Relaxed surfaces of AsGaO3 (P6322)

Miller indices refer to the conventional cell with roughly a = 4.9 Å, c = 13.3 Å. A slab's termination, or an adsorbate's site, needn't be the most stable one. Unless it was free, the lattice is the bulk crystal's, which may come from another functional.

A (0001) slab (4 As, 4 Ga and 12 O atoms), relaxed in r2SCAN:
20
Lattice="4.8919 0 0 -2.446 4.2366 0 0 0 24.4344" pbc="T T F"
As 0 2.824 6.97
O 0.807 1.426 7.785
O -1.615 2.824 7.785
O 0.807 4.223 7.785
Ga 0 0 8.878
Ga 2.446 1.412 8.879
O -0.807 1.426 9.971
O 1.615 2.825 9.971
O -0.808 4.222 9.971
As 0 2.824 10.787
As 2.446 1.412 13.647
O 1.638 0.014 14.463
O 4.061 1.411 14.463
O 1.639 2.811 14.463
Ga 0 0 15.556
Ga 0 2.824 15.556
O 3.253 0.014 16.649
O 0.831 1.412 16.649
O 3.253 2.811 16.649
As 2.446 1.412 17.464
